Relaxed structures: amorphous In35Mg29Sn23Hf13 oxide

A learned potential made each cell by melting and quenching, and DFT then relaxed it at 0 K.

A cell of the glass, with its volume free (Hf5In14Mg11O60Sn9), relaxed in r2SCAN+rVV10:
99
Lattice="10.8289 0 0 0 10.8289 0 0 0 10.8289" pbc="T T T"
O 1.156 6.255 0.149
O 10.209 8.754 0.258
Hf 0.249 10.483 0.432
O 4.361 0.98 0.746
O 5.634 4.728 0.72
O 3.711 6.841 0.708
Mg 2.449 1.691 0.752
In 0.122 4.452 0.758
O 7.06 2.413 0.933
Sn 7.733 4.418 0.879
O 9.207 5.734 1.235
Mg 5.589 6.863 1.171
O 2.012 9.051 1.238
Sn 3.953 9.786 1.173
O 9.544 0.665 1.395
O 5.727 9.021 1.487
In 4.947 3.086 1.829
Sn 2.03 6.97 1.815
O 8.237 8.399 1.785
O 1.276 0.497 2.048
O 2.933 2.802 2.193
O 10.229 3.354 2.435
Mg 7.522 1.629 2.722
Mg 9.415 7.157 2.722
O 1.424 5.247 2.772
Sn 10.655 1.505 3.046
O 7.298 4.215 2.96
O 0.451 7.827 3.025
O 3.624 10.362 3.07
O 5.985 6.984 3.164
Sn 6.877 8.77 3.207
Hf 1.684 9.513 3.427
O 2.901 7.685 3.474
O 7.082 10.741 3.494
O 5.721 2.172 3.555
O 4.295 4.514 3.588
Sn 2.407 3.773 3.823
O 8.951 1.712 4.137
In 9.038 3.925 4.142
O 0.04 10.624 4.249
Hf 5.036 0.399 4.319
O 9.632 5.862 4.345
Mg 0.766 6.346 4.44
O 8.568 8.47 4.382
O 1.05 2.379 4.492
Sn 5.935 4.12 4.678
In 4.549 7.441 4.702
Mg 8.895 10.457 4.683
O 5.548 9.282 4.894
O 3.477 1.243 5.252
O 2.228 9.53 5.295
O 2.041 4.937 5.475
O 7.566 3.495 5.612
O 5.546 5.852 5.707
In 1.461 0.643 5.834
In 8.791 7.114 5.971
O 5.957 0.969 6.117
O 4.619 3.564 6.309
O 0.178 6.976 6.327
O 3.327 7.256 6.443
Mg 7.77 1.743 6.525
Mg 6.522 9.836 6.631
O 8.432 10.691 6.573
Mg 1.614 8.273 6.692
Sn 3.857 5.371 6.818
O 7.086 8.02 6.94
Hf 4.276 1.738 7.117
In 0.663 5.06 7.191
O 8.304 5.557 7.275
O 0.802 10.097 7.424
O 10.504 3.212 7.519
O 2.262 1.641 7.566
O 4.483 10.601 7.821
Mg 9.681 10.132 7.967
O 2.452 4.978 8.246
O 7.949 2.315 8.408
In 6.834 6.646 8.41
Sn 8.891 4.099 8.552
O 4.874 5.749 8.624
In 2.617 9.986 8.686
O 1.807 7.973 8.77
O 9.047 8.441 8.884
In 0.789 2.068 8.965
O 4.913 2.365 8.987
O 10.428 5.424 9.007
O 10.145 0.518 9.54
Mg 5.524 4.108 9.589
In 3.037 6.481 9.633
In 10.72 7.368 9.583
O 7.344 4.824 9.654
In 5.314 0.434 9.752
O 4.145 9.442 10.067
O 7.246 10.589 10.091
O 1.833 0.381 10.183
In 8.438 1.502 10.366
O 6.739 7.381 10.367
O 9.324 3.424 10.549
O 1.345 3.034 10.676
Hf 8.017 8.81 10.69

A cell of the glass, with its volume free (Hf5In14Mg12O61Sn9), relaxed in r2SCAN+rVV10:
101
Lattice="10.799 0 0 0 10.799 0 0 0 10.799" pbc="T T T"
O 9.171 7.688 0.028
O 2.307 0.617 0.054
O 1.005 6.032 0.056
O 10.404 0.233 0.182
O 5.964 4.869 0.332
In 6.326 8.825 0.278
Sn 4.282 0.876 0.608
In 2.564 7.689 0.732
O 0.886 3.108 0.935
O 8.941 4.729 0.873
O 3.44 5.455 0.889
O 7.73 10.091 1.18
Mg 7.003 3.271 1.321
In 9.757 9.223 1.345
O 7.082 7.009 1.526
O 8.5 1.925 1.604
O 4.734 8.107 1.638
In 1.156 0.823 1.812
O 5.676 1.679 1.909
Hf 5.204 6.015 1.894
Mg 9.976 3.082 2.299
In 2.338 4.371 2.285
O 3.509 10.769 2.267
Sn 8.497 5.922 2.5
O 6.605 4.703 2.748
O 2.329 7.904 2.671
Sn 7.401 0.573 2.769
O 0.392 9.912 2.752
O 9.721 7.523 2.908
O 2.815 2.4 3.132
O 0.037 1.704 3.45
O 3.96 5.508 3.398
Hf 3.808 9.074 3.363
O 9.014 4.267 3.538
Mg 0.759 8.16 3.72
In 4.58 1.417 3.835
O 0.94 4.314 3.812
O 8.598 10.084 3.796
O 5.853 10.466 3.795
O 7.485 2.115 4.087
O 5.176 8.062 4.4
O 7.892 6.353 4.454
Mg 10.371 10.771 4.549
Sn 8.564 8.226 4.649
Sn 1.474 2.522 4.679
Hf 7.056 4.14 4.655
O 5.305 3.057 4.896
Mg 10.082 4.667 5.048
O 3.749 10.477 5.048
O 2.303 8.029 5.119
In 3.89 6.6 5.242
O 10.384 8.824 5.239
O 1.156 0.679 5.587
Mg 7.904 1.614 5.893
Hf 5.616 9.609 5.886
O 5.703 5.288 5.994
O 3.045 2.292 6.11
O 10.74 6.147 6.116
O 8.351 3.638 6.19
O 2.853 4.986 6.163
O 0.342 3.38 6.251
O 7.485 8.552 6.295
O 9.428 0.53 6.392
O 6.739 0.275 6.515
Sn 4.425 3.719 6.585
In 0.897 8.152 6.705
Sn 2.756 0.352 6.766
O 4.733 7.944 6.993
Sn 1.14 5.02 7.21
In 10.571 1.776 7.477
Mg 8.575 9.827 7.486
O 4.513 10.542 7.546
O 5.444 2.53 7.833
In 5.986 6.512 7.763
O 2.137 9.504 7.833
Mg 8.671 4.161 8.05
O 1.486 6.745 8.242
O 10.306 8.84 8.286
Mg 6.084 0.662 8.4
O 1.556 1.232 8.371
O 4.368 4.948 8.394
Mg 3.952 8.93 8.557
O 7.039 4.913 8.683
O 1.525 4.046 8.936
O 9.717 5.569 9.002
O 7.819 10.718 9.005
O 9.641 2.733 9.099
O 6.641 7.591 9.435
In 0.935 10.285 9.47
Hf 5.543 3.622 9.571
In 2.838 5.628 9.64
Sn 10.697 7.265 9.613
O 3.671 7.551 9.84
Mg 2.005 2.421 9.991
O 5.093 10.344 10.187
O 6.826 2.327 10.251
In 7.819 6.074 10.327
In 8.604 1.175 10.386
Mg 10.646 4.334 10.394
O 3.941 2.662 10.474
O 0.902 8.688 10.764

A cell of the glass, with its volume free (Hf5In14Mg11O60Sn9), relaxed in r2SCAN+rVV10:
99
Lattice="10.6747 0 0 0 10.6747 0 0 0 10.6747" pbc="T T T"
O 6.082 5.818 -0.001
O 5.421 10.167 0.127
O 10.561 1.71 0.208
O 7.92 0.574 0.338
In 0.38 6.386 0.332
Sn 4.057 5.796 0.769
Mg 8.822 2.32 0.909
Mg 9.597 10.336 0.915
Mg 0.87 3.314 1.039
In 7.756 7.219 0.986
Mg 6.793 4.324 1.126
Sn 6.1 1.058 1.245
O 2.58 4.56 1.409
Mg 4.685 8.776 1.41
O 1.088 7.65 1.716
In 2.382 0.445 1.763
O 4.303 1.695 1.926
O 7.09 2.63 1.979
O 0.073 4.99 1.998
O 8.874 8.732 2.004
O 5.072 4.605 2.222
O 7.947 5.474 2.182
O 6.231 7.861 2.335
O 0.355 10.644 2.257
O 1.769 2.314 2.509
O 3.7 6.929 2.52
O 9.528 2.629 2.839
O 3.742 9.864 2.774
Hf 3.506 3.297 2.903
O 6.698 0.182 2.995
In 1.687 6.055 3.006
In 0.04 8.84 3.156
Sn 9.299 4.591 3.351
In 5.612 6.189 3.64
Mg 0.296 1.525 3.699
In 7.497 8.799 3.825
Mg 7.729 2.051 3.955
O 2.695 4.702 4.238
In 3.137 8.488 4.207
In 5.003 0.351 4.267
O 1.292 7.683 4.379
O 3.716 2.151 4.621
O 10.601 5.445 4.692
O 7.425 6.658 4.669
O 9.391 8.722 4.818
O 8.233 3.91 4.897
O 0.845 10.573 4.894
O 4.599 7.378 5.135
O 0.777 2.6 5.325
O 6.378 9.658 5.34
O 8.859 1.029 5.41
O 6.244 1.776 5.388
O 5.483 4.716 5.359
O 3.628 9.996 5.564
Sn 1.377 4.447 5.782
Mg 10.561 7.129 5.792
Sn 4.804 2.905 6.211
Sn 7.513 5.367 6.22
Sn 9.96 10.19 6.181
In 2.186 0.796 6.258
Mg 7.211 0.383 6.432
Mg 5.05 8.939 6.548
Mg 9.774 2.521 6.567
In 4.121 5.941 6.583
O 1.913 6.319 6.64
O 3.098 4.011 6.895
O 0.143 8.608 7.115
O 9.135 6.392 7.231
O 3.917 1.465 7.32
O 0.131 0.953 7.438
O 8.287 3.831 7.493
O 6.221 6.39 7.458
O 8.349 9.536 7.524
O 0.447 3.969 7.567
O 5.545 3.795 7.836
O 4.099 7.71 7.836
In 2.066 8.119 7.997
O 2.394 10.2 8.102
O 7.707 1.245 8.154
O 5.535 10.105 8.182
Hf 9.423 8.054 8.621
Sn 6.944 2.927 8.834
Hf 2.22 3.975 8.83
In 9.569 4.816 8.836
Hf 3.995 0.536 9.199
Sn 5.562 7.14 9.18
O 0.649 7.295 9.185
Hf 7.22 10.296 9.302
In 0.785 0.529 9.401
O 2.524 2.185 9.476
O 3.544 5.265 9.532
O 7.275 8.221 9.643
O 9.828 9.666 9.786
O 5.6 1.851 9.952
O 0.639 4.491 10.065
O 9.117 6.517 10.148
O 8.115 3.693 10.261
O 2.572 10.486 10.544
O 4.212 7.648 10.585

A cell of the glass, with its volume free (Hf5In14Mg12O61Sn9), relaxed in r2SCAN+rVV10:
101
Lattice="10.7646 0 0 0 10.7646 0 0 0 10.7646" pbc="T T T"
Sn 10.3 9.522 0.056
Sn 7.361 0.948 0.249
Hf 2.352 4.555 0.261
O 1.057 0.165 0.395
O 6.214 7.839 0.398
In 7.677 6.365 0.546
O 3.988 9.598 0.664
Mg 10.458 6.921 0.856
O 0.554 3.318 0.962
O 9.177 0.245 1.061
In 5.092 3.236 1.096
O 9.255 5.183 1.135
Mg 2.478 7.659 1.272
Mg 0.026 1.462 1.449
O 1.289 5.919 1.413
O 6.178 5.066 1.464
O 6.916 2.293 1.845
O 6.628 10.532 1.792
In 2.706 10.752 1.892
O 3.51 4.326 2.023
O 9.92 8.448 2.034
Sn 5.593 8.786 2.051
Mg 0.108 4.711 2.344
O 4.158 1.746 2.431
O 4.158 7.416 2.422
O 1.359 1.388 2.849
In 7.557 4.211 2.765
O 1.916 8.942 2.78
Mg 8.531 9.897 2.827
O 7.207 8.345 3.295
Hf 5.828 0.973 3.367
In 4.785 5.706 3.396
O 4.585 10.032 3.361
In 2.75 2.922 3.572
O 9.221 3.484 3.677
O 10.354 6.217 3.782
Sn 0.148 8.29 3.802
O 10.32 10.328 3.783
O 1.141 4.12 3.914
O 6.842 5.777 3.964
O 7.725 0.544 4.11
Mg 3.363 8.623 4.167
O 6.522 2.976 4.3
Sn 0.664 0.842 4.754
O 3.803 4.366 4.783
Hf 10.393 4.652 5.042
O 4.088 6.982 5.024
Sn 8.339 2.156 5.051
Hf 7.593 7.277 5.125
O 2.479 1.394 5.154
O 1.578 7.935 5.221
O 9.409 8.333 5.285
O 5.204 1.135 5.406
O 10.31 2.28 5.626
Mg 2.447 6.084 5.735
In 5.077 3.239 5.903
O 6.398 8.809 5.917
O 8.798 5.621 6.022
O 3.733 9.471 6.122
O 0.569 10.331 6.401
O 6.277 6.287 6.537
Mg 3.527 0.762 6.64
O 0.865 5.12 6.582
Sn 4.867 7.714 6.733
In 6.391 10.704 6.665
O 8.446 0.226 6.751
O 7.943 2.843 6.869
Hf 2.018 9.006 7.053
Sn 9.653 9.376 7.121
O 3.184 2.755 7.336
O 2.974 7.152 7.547
In 7.348 4.854 7.671
In 9.985 6.366 7.654
O 8.419 7.925 7.659
O 5.614 3.753 7.795
Mg 1.483 3.696 7.881
O 0.442 7.977 7.914
O 5.013 0.779 8
In 9.184 1.612 8.17
O 2.608 10.408 8.433
O 5.285 8.309 8.632
O 0.244 2.396 8.699
O 9.173 4.842 8.679
O 10.007 10.385 8.937
Sn 4.389 2.659 8.956
Mg 1.751 6.982 9.231
Mg 7.344 8.323 9.305
Mg 1.5 0.998 9.431
O 1.155 5.048 9.387
O 6.914 6.093 9.37
In 4.714 10.17 9.576
O 6.953 10.29 9.63
In 4.994 6.468 9.918
O 8.431 2.339 9.996
O 2.683 2.505 10.109
O 4.363 4.37 10.134
In 10.051 3.817 10.172
O 5.428 1.694 10.447
O 9.016 7.869 10.437
O 3.117 6.532 10.541
O 0.982 8.132 10.667

A cell of the glass, with its volume free (Hf6In14Mg11O62Sn9), relaxed in r2SCAN+rVV10:
102
Lattice="10.7881 0 0 0 10.7881 0 0 0 10.7881" pbc="T T T"
In 7.027 8.424 0.06
O 4.763 1.594 0.277
Mg 4.748 10.211 0.647
In 6.807 1.511 0.73
Mg 8.381 4.957 0.685
In 4.984 6.045 0.658
O 8.787 0.965 0.842
O 2.948 6.407 0.845
O 1.537 1.252 0.891
In 3.151 2.711 1.033
O 5.275 8.078 1.049
O 0.444 9.607 1.075
O 2.898 9.772 1.056
Sn 9.342 10.009 1.433
Mg 1.503 7.812 1.498
O 9.731 3.698 1.562
O 1.577 4.202 1.587
O 6.761 5.419 1.73
O 4.428 4.263 1.936
O 8.201 8.479 1.906
O 9.431 6.12 2.035
O 5.829 10.452 2.263
Hf 2.095 0.106 2.564
O 3.52 1.528 2.795
O 6.613 2.174 2.845
Hf 10.707 4.811 2.916
Mg 5.131 8.645 2.909
In 2.918 5.301 3.034
O 1.231 6.487 2.996
Hf 6.107 4.11 3.109
O 9.305 0.114 3.265
Hf 8.386 7.051 3.402
O 1.145 9.223 3.574
Sn 5.104 0.671 3.792
O 3.711 9.905 3.816
O 4.05 7.038 3.909
O 6.59 7.989 4.022
O 1.005 0.988 4.122
O 7.153 5.494 4.212
In 8.157 1.574 4.349
O 9.605 3.247 4.286
O 1.487 4.101 4.443
O 4.67 4.569 4.526
O 9.754 5.965 4.634
O 9.132 8.583 4.684
Sn 10.52 10.196 4.678
In 2.606 8.326 4.786
O 6.763 0.052 4.957
Hf 5.622 6.496 5.236
O 6.911 3.146 5.287
O 4.368 1.614 5.439
Sn 0.455 2.505 5.353
In 8.552 4.585 5.688
Sn 7.276 9 5.73
O 9.687 1.029 5.849
O 1.432 7.036 5.975
Mg 10.12 7.423 6.031
Sn 5.059 3.359 6.23
O 5.357 8.283 6.222
O 7.615 6.946 6.311
In 1.817 5.065 6.421
O 0.128 9.498 6.496
O 0.001 4.004 6.741
O 2.889 9.259 6.667
In 3.189 0.529 6.843
O 1.365 1.554 6.867
O 5.334 5.393 6.91
O 3.189 3.665 7.054
O 8.322 9.58 7.324
O 8.191 4.534 7.744
O 5.149 0.043 7.827
Sn 9.916 0.108 7.785
O 10.316 6.838 7.943
In 1.618 7.967 7.927
O 5.533 2.9 8.14
In 4.564 8.852 8.103
Mg 10.022 4.894 8.296
In 6.95 6.249 8.283
O 8.338 1.204 8.42
O 2.297 5.947 8.498
Mg 7.452 2.927 8.601
Mg 4.125 4.64 8.582
Mg 7.059 10.454 8.563
Mg 1.607 2.525 8.672
O 6.38 8.225 8.849
O 2.817 0.919 9.016
O 0.318 9.313 9.011
Mg 4.703 1.444 9.152
O 0.169 1.079 9.343
O 2.909 8.91 9.365
O 0.263 3.968 9.639
O 5.495 5.524 9.593
Sn 9.885 7.744 9.686
O 2.942 3.691 9.928
O 8.329 6.485 10.04
Hf 1.682 10.451 10.202
O 8.843 9.325 10.256
O 6.364 10.49 10.371
O 7.815 3.201 10.5
Sn 1.706 5.244 10.476
O 0.528 6.899 10.746
In 9.964 2.419 10.759

A cell of the glass, with its volume free (Hf5In14Mg12O63Sn10), relaxed in r2SCAN+rVV10:
104
Lattice="10.942 0 0 0 10.942 0 0 0 10.942" pbc="T T T"
O 1.465 5.708 0.394
O 6.663 5.523 0.626
O 7.445 8.36 0.637
O 6.019 2.89 0.914
O 3.857 1.107 1.039
O 6.618 0.118 1.1
Hf 10.773 9.735 1.054
In 7.865 3.744 1.176
In 10.772 6.508 1.341
Mg 10.717 2.35 1.848
O 4.506 7.752 1.875
O 1.925 9.42 1.869
O 10.259 4.458 2.039
In 2.21 4.628 2.002
O 4.284 4.66 2.003
In 5.978 9.252 1.988
Mg 2.171 0.405 2.132
O 9.96 8.215 2.137
O 8.755 2.116 2.158
O 1.806 2.48 2.179
O 0.057 0.343 2.395
In 4.653 2.577 2.456
In 5.798 6.031 2.607
O 1.528 6.735 2.927
Sn 2.888 8.14 2.934
Sn 7.339 0.914 3.022
O 7.61 4.856 3.019
O 8.532 10.206 3.041
O 6.782 7.848 3.314
O 5.665 10.638 3.621
O 6.346 2.451 3.698
Hf 8.714 8.171 3.828
Sn 9.403 4.451 3.871
O 1.642 4.41 3.997
O 9.83 6.419 4.126
Sn 10.13 0.253 4.196
O 2.136 0.39 4.158
O 10.667 2.349 4.235
O 3.875 2.343 4.341
Sn 1.873 2.463 4.378
O 5.399 5.753 4.658
O 3.772 8.515 4.676
In 4.099 0.201 4.93
Mg 6.528 4.04 4.862
In 0.81 6.207 4.908
O 8.423 1.051 5.026
O 9.866 9.345 5.002
Mg 5.715 7.699 5.167
O 8.41 3.789 5.409
O 7.685 7.677 5.614
O 10.815 4.364 6.014
O 2.499 6.067 6.039
O 0.996 8.257 5.97
O 10.881 0.569 6.116
Hf 9.865 2.578 6.317
O 2.189 2.554 6.42
Mg 4.411 5.45 6.365
Sn 2.863 8.014 6.62
O 5.15 1.104 6.659
In 7.269 0.611 6.763
O 5.788 3.991 6.754
O 3.188 10.106 6.798
Hf 10.632 9.509 6.928
O 6.156 9.663 6.851
Mg 1.541 4.395 7.036
O 4.739 7.336 7.025
Mg 1.62 0.929 7.351
Sn 7.794 8.411 7.387
O 8.162 2.36 7.54
In 4.189 2.774 7.624
O 8.725 10.231 7.578
O 3.283 4.6 7.937
O 9.736 7.905 7.857
O 10.843 2.301 8.14
Sn 4.692 10.609 8.112
Sn 7.073 3.841 8.383
O 0.781 10.379 8.381
O 7.31 5.82 8.569
O 2.167 7.522 8.599
O 0.69 5.221 8.702
O 3.229 1.171 8.768
Mg 4.985 7.598 8.964
O 6.907 8.282 9.15
O 6.282 0.343 9.211
Mg 10.895 7.034 9.164
O 5.501 3.079 9.334
O 4.142 9.31 9.521
Mg 10.71 0.819 9.616
In 10.377 3.883 9.606
Hf 2.634 5.538 9.621
In 2.076 9.333 9.808
O 8.383 3.601 10.03
O 4.433 6.169 10.068
Sn 7.654 6.726 10.369
In 7.587 10.1 10.353
O 9.576 6.21 10.517
O 3.085 3.816 10.625
In 2.358 1.924 10.702
O 0.444 8.293 10.679
O 9.527 10.608 10.677
Mg 5.548 1.396 10.763
O 0.222 2.429 10.83
O 1.313 0.046 10.924
Mg 5.021 4.413 10.93
